Relaxed crystal structures

Sn2GeTe3 (P3m1), relaxed in r2SCAN+rVV10:
{"group": "P3m1", "cell": {"a": 4.363, "c": 11.025}, "sites": [["Ge", "1a", 0, 0, 0], ["Te", "1b", "1/3", "2/3", 0.1297], ["Sn", "1c", "2/3", "1/3", 0.3248], ["Te", "1a", 0, 0, 0.4769], ["Sn", "1b", "1/3", "2/3", 0.6727], ["Te", "1c", "2/3", "1/3", 0.8248]]}

PbSn3Ge2Te6 (P3m1), relaxed in r2SCAN+rVV10:
{"group": "P3m1", "cell": {"a": 4.38, "c": 22.103}, "sites": [["Ge", "1a", 0, 0, 0], ["Te", "1b", "1/3", "2/3", 0.0649], ["Pb", "1c", "2/3", "1/3", 0.1677], ["Te", "1a", 0, 0, 0.2487], ["Sn", "1b", "1/3", "2/3", 0.3434], ["Te", "1c", "2/3", "1/3", 0.4199], ["Ge", "1a", 0, 0, 0.5052], ["Te", "1b", "1/3", "2/3", 0.5707], ["Sn", "1c", "2/3", "1/3", 0.6659], ["Te", "1a", 0, 0, 0.7425], ["Sn", "1b", "1/3", "2/3", 0.8381], ["Te", "1c", "2/3", "1/3", 0.9144]]}
